Relaxed structures: P4mm PbTiO3(100) on Pm-3m CsBr(110)

3 cells of PbTiO3(100) on 2 of CsBr(110), with [001] along [001]; the film is strained by +3.4% and +3.3% in the plane and −2.3% along its normal. The learned potential PET-MAD placed the film on the substrate, for up to three pairs of terminations. DFT then relaxed up to 6 Å on each side of the interface, with the rest of the substrate held and the rest of the film rigid, and the same atoms of each slab alone.

The interface (12 Br, 12 Cs, 45 O, 15 Pb and 15 Ti atoms), relaxed in r2SCAN+rVV10:
99
Lattice="4.2709 0 0 0 12.0799 0 0 0 48" pbc="T T F"
Br 2.135 6.035 6.542
Br 2.135 12.075 6.542
Cs 0 3.019 6.555
Cs 0 9.059 6.555
Cs 0.011 0.009 9.566
Br 2.127 3.018 9.56
Cs 0.011 6.049 9.566
Br 2.127 9.058 9.56
Br 2.135 0 12.595
Cs 0 3.02 12.595
Br 2.135 6.04 12.595
Cs 0 9.06 12.595
Cs 0 0 15.615
Br 2.135 3.02 15.615
Cs 0 6.04 15.615
Br 2.135 9.06 15.615
Br 2.147 6.044 18.591
Cs 0.017 8.985 18.563
Cs 0.007 3.066 18.725
Br 2.121 12.053 18.712
Br 2.19 8.859 21.564
Br 2.152 3.265 21.733
Cs 4.217 11.782 21.668
Cs 0.028 6.095 21.787
O 2.281 6.112 24.155
O 2.212 10.59 24.21
O 0.222 8.493 24.252
Ti 1.944 8.776 24.3
O 0.188 4.253 24.443
Ti 1.952 4.293 24.413
O 0.167 0.414 24.54
O 2.268 2.258 24.608
Ti 1.922 0.427 24.679
Pb 3.879 6.452 25.89
O 2.321 8.448 26.119
Pb 4.018 2.495 26.183
O 2.332 4.364 26.275
O 2.297 0.181 26.416
Pb 3.969 10.448 26.431
O 0.202 8.409 28.128
O 0.153 0.302 28.237
O 2.228 2.339 28.212
O 0.194 4.414 28.192
Ti 1.942 4.504 28.178
O 2.289 6.407 28.161
Ti 1.957 8.411 28.167
O 2.323 10.319 28.203
Ti 1.916 0.49 28.266
O 2.343 0.296 30.089
Pb 3.89 2.469 30.086
O 2.343 4.323 30.089
Pb 3.89 6.495 30.086
O 2.343 8.35 30.089
Pb 3.89 10.522 30.086
O 0.18 0.289 31.993
Ti 1.935 0.438 31.99
O 2.28 2.324 31.992
O 0.18 4.316 31.993
Ti 1.935 4.465 31.99
O 2.28 6.351 31.992
O 0.18 8.343 31.993
Ti 1.935 8.492 31.99
O 2.28 10.378 31.992
O 2.343 0.296 33.896
Pb 3.89 2.469 33.892
O 2.343 4.323 33.896
Pb 3.89 6.495 33.892
O 2.343 8.35 33.896
Pb 3.89 10.522 33.892
O 0.18 0.289 35.8
Ti 1.935 0.438 35.797
O 2.28 2.324 35.798
O 0.18 4.316 35.8
Ti 1.935 4.465 35.797
O 2.28 6.351 35.798
O 0.18 8.343 35.8
Ti 1.935 8.492 35.797
O 2.28 10.378 35.798
O 2.354 0.303 37.684
Pb 3.87 2.444 37.659
O 2.354 4.33 37.684
Pb 3.87 6.471 37.659
O 2.354 8.357 37.684
Pb 3.87 10.497 37.659
O 0.164 0.276 39.642
Ti 1.931 0.377 39.645
O 2.311 2.339 39.605
O 0.164 4.303 39.642
Ti 1.931 4.403 39.645
O 2.311 6.366 39.605
O 0.164 8.33 39.642
Ti 1.931 8.43 39.645
O 2.311 10.393 39.605
O 2.373 0.321 41.447
Pb 3.729 2.481 41.407
O 2.373 4.348 41.447
Pb 3.729 6.507 41.407
O 2.373 8.374 41.447
Pb 3.729 10.534 41.407

The strained slab of P4mm PbTiO3(100) alone (45 O, 15 Pb and 15 Ti atoms), relaxed in r2SCAN+rVV10:
75
Lattice="4.2709 0 0 0 12.0799 0 0 0 30.24" pbc="T T F"
O 2.276 2.299 6.608
O 2.271 6.278 6.601
O 0.22 8.37 6.647
O 2.256 10.382 6.572
O 0.219 0.347 6.706
O 0.207 4.333 6.704
Ti 1.968 8.541 6.735
Ti 1.958 0.403 6.76
Ti 1.966 4.403 6.763
Pb 4.003 6.449 8.239
Pb 3.976 2.416 8.368
O 2.317 0.292 8.539
O 2.312 4.308 8.541
O 2.316 8.382 8.504
Pb 3.95 10.485 8.508
O 0.18 0.32 10.432
O 2.261 6.372 10.448
O 0.192 8.413 10.433
O 2.304 10.367 10.425
Ti 1.939 0.451 10.475
O 2.266 2.315 10.451
O 0.187 4.375 10.452
Ti 1.935 4.487 10.466
Ti 1.942 8.451 10.463
O 2.346 0.291 12.338
Pb 3.894 2.463 12.335
O 2.346 4.317 12.338
Pb 3.894 6.49 12.335
O 2.346 8.344 12.338
Pb 3.894 10.516 12.335
O 0.184 0.284 14.242
Ti 1.939 0.432 14.239
O 2.284 2.318 14.241
O 0.184 4.31 14.242
Ti 1.939 4.459 14.239
O 2.284 6.345 14.241
O 0.184 8.337 14.242
Ti 1.939 8.486 14.239
O 2.284 10.372 14.241
O 2.346 0.291 16.145
Pb 3.894 2.463 16.141
O 2.346 4.317 16.145
Pb 3.894 6.49 16.141
O 2.346 8.344 16.145
Pb 3.894 10.516 16.141
O 0.184 0.284 18.049
Ti 1.939 0.432 18.046
O 2.284 2.318 18.047
O 0.184 4.31 18.049
Ti 1.939 4.459 18.046
O 2.284 6.345 18.047
O 0.184 8.337 18.049
Ti 1.939 8.486 18.046
O 2.284 10.372 18.047
O 2.358 0.298 19.933
Pb 3.873 2.438 19.907
O 2.358 4.324 19.933
Pb 3.873 6.465 19.907
O 2.358 8.351 19.933
Pb 3.873 10.492 19.907
O 0.167 0.271 21.891
Ti 1.935 0.371 21.894
O 2.315 2.333 21.854
O 0.167 4.297 21.891
Ti 1.935 4.397 21.894
O 2.315 6.36 21.854
O 0.167 8.324 21.891
Ti 1.935 8.424 21.894
O 2.315 10.387 21.854
O 2.377 0.315 23.696
Pb 3.733 2.475 23.656
O 2.377 4.342 23.696
Pb 3.733 6.502 23.656
O 2.377 8.369 23.696
Pb 3.733 10.528 23.656

The interface (12 Br, 12 Cs, 45 O, 15 Pb and 15 Ti atoms), relaxed in r2SCAN+rVV10:
99
Lattice="4.2709 0 0 0 12.0799 0 0 0 50.4" pbc="T T F"
Cs 0 3.019 7.57
Br 2.135 6.035 7.557
Cs 0 9.059 7.57
Br 2.135 12.075 7.557
Cs 0.011 0.009 10.58
Br 2.127 3.018 10.574
Cs 0.011 6.049 10.58
Br 2.127 9.058 10.574
Br 2.135 0 13.61
Cs 0 3.02 13.61
Br 2.135 6.04 13.61
Cs 0 9.06 13.61
Cs 0 0 16.63
Br 2.135 3.02 16.63
Cs 0 6.04 16.63
Br 2.135 9.06 16.63
Cs 4.267 3.039 19.589
Br 2.145 0.014 19.674
Br 2.144 6.047 19.676
Cs 0.027 9.061 19.69
Br 2.113 3.042 22.532
Cs 0.022 0.068 22.681
Cs 0.024 6.007 22.73
Br 2.208 9.075 22.685
O 0.639 1.03 25.718
Pb 2.072 3.264 25.735
O 0.627 5.074 25.674
Pb 2.122 7.489 25.804
O 0.646 9.195 25.784
Pb 2.07 11.27 25.869
Ti 0.226 1.182 27.53
O 2.728 5.117 27.527
Ti 0.23 5.203 27.48
O 2.706 9.113 27.542
O 2.721 1.024 27.555
O 0.57 3.106 27.58
O 0.601 7.154 27.554
Ti 0.225 9.225 27.6
O 0.603 11.159 27.631
O 0.644 1.082 29.496
Pb 2.15 3.241 29.496
O 0.644 5.122 29.482
Pb 2.154 7.192 29.526
O 0.642 9.113 29.503
Pb 2.182 11.317 29.55
O 2.743 1.063 31.385
Ti 0.228 1.212 31.382
O 0.572 3.098 31.384
O 2.743 5.09 31.385
Ti 0.228 5.239 31.382
O 0.572 7.125 31.384
O 2.743 9.117 31.385
Ti 0.228 9.265 31.382
O 0.572 11.151 31.384
O 0.635 1.07 33.288
Pb 2.183 3.242 33.284
O 0.635 5.097 33.288
Pb 2.183 7.269 33.284
O 0.635 9.123 33.288
Pb 2.183 11.296 33.284
O 2.743 1.063 35.192
Ti 0.228 1.212 35.189
O 0.572 3.098 35.191
O 2.743 5.09 35.192
Ti 0.228 5.239 35.189
O 0.572 7.125 35.191
O 2.743 9.117 35.192
Ti 0.228 9.265 35.189
O 0.572 11.151 35.191
O 0.635 1.07 37.094
Pb 2.183 3.242 37.091
O 0.635 5.097 37.094
Pb 2.183 7.269 37.091
O 0.635 9.123 37.094
Pb 2.183 11.296 37.091
O 2.749 1.121 38.982
Ti 0.226 1.219 38.964
O 0.57 3.103 38.982
O 2.749 5.148 38.982
Ti 0.226 5.246 38.964
O 0.57 7.13 38.982
O 2.749 9.174 38.982
Ti 0.226 9.272 38.964
O 0.57 11.156 38.982
O 0.603 1.08 40.897
O 0.603 5.106 40.897
O 0.603 9.133 40.897
Pb 2.25 3.205 41.059
Pb 2.25 7.231 41.059
Pb 2.25 11.258 41.059
O 2.76 1.11 42.742
Ti 0.238 1.201 42.674
O 2.76 5.136 42.742
Ti 0.238 5.228 42.674
O 2.76 9.163 42.742
Ti 0.238 9.255 42.674
O 0.537 3.078 42.836
O 0.537 7.105 42.836
O 0.537 11.131 42.836

The strained slab of P4mm PbTiO3(100) alone (45 O, 15 Pb and 15 Ti atoms), relaxed in r2SCAN+rVV10:
75
Lattice="4.2709 0 0 0 12.0799 0 0 0 30.24" pbc="T T F"
O 0.649 1.1 6.571
Pb 2 3.233 6.61
O 0.649 5.126 6.571
Pb 2 7.26 6.61
O 0.649 9.153 6.571
Pb 2 11.287 6.61
Ti 0.215 1.149 8.374
O 2.713 1.061 8.375
O 0.595 3.118 8.419
O 2.713 5.088 8.375
Ti 0.215 5.175 8.374
O 0.595 7.144 8.419
O 2.713 9.114 8.375
Ti 0.215 9.202 8.374
O 0.595 11.171 8.419
O 0.638 1.084 10.33
O 0.638 5.111 10.33
O 0.638 9.138 10.33
Pb 2.157 3.219 10.36
Pb 2.157 7.245 10.36
Pb 2.157 11.272 10.36
O 2.738 1.068 12.221
Ti 0.222 1.217 12.218
O 0.567 3.103 12.22
O 2.738 5.095 12.221
Ti 0.222 5.243 12.218
O 0.567 7.129 12.22
O 2.738 9.121 12.221
Ti 0.222 9.27 12.218
O 0.567 11.156 12.22
O 0.63 1.075 14.123
Pb 2.177 3.247 14.12
O 0.63 5.101 14.123
Pb 2.177 7.274 14.12
O 0.63 9.128 14.123
Pb 2.177 11.3 14.12
O 2.738 1.068 16.028
Ti 0.222 1.217 16.025
O 0.567 3.103 16.026
O 2.738 5.095 16.028
Ti 0.222 5.243 16.025
O 0.567 7.129 16.026
O 2.738 9.121 16.028
Ti 0.222 9.27 16.025
O 0.567 11.156 16.026
O 0.63 1.075 17.93
Pb 2.177 3.247 17.927
O 0.63 5.101 17.93
Pb 2.177 7.274 17.927
O 0.63 9.128 17.93
Pb 2.177 11.3 17.927
O 2.743 1.125 19.818
Ti 0.221 1.224 19.799
O 0.565 3.108 19.818
O 2.743 5.152 19.818
Ti 0.221 5.25 19.799
O 0.565 7.135 19.818
O 2.743 9.179 19.818
Ti 0.221 9.277 19.799
O 0.565 11.161 19.818
O 0.598 1.084 21.733
O 0.598 5.111 21.733
O 0.598 9.138 21.733
Pb 2.244 3.209 21.895
Pb 2.244 7.236 21.895
Pb 2.244 11.262 21.895
Ti 0.233 1.206 23.51
Ti 0.233 5.233 23.51
Ti 0.233 9.259 23.51
O 2.755 1.114 23.578
O 2.755 5.141 23.578
O 2.755 9.168 23.578
O 0.532 3.083 23.672
O 0.532 7.109 23.672
O 0.532 11.136 23.672
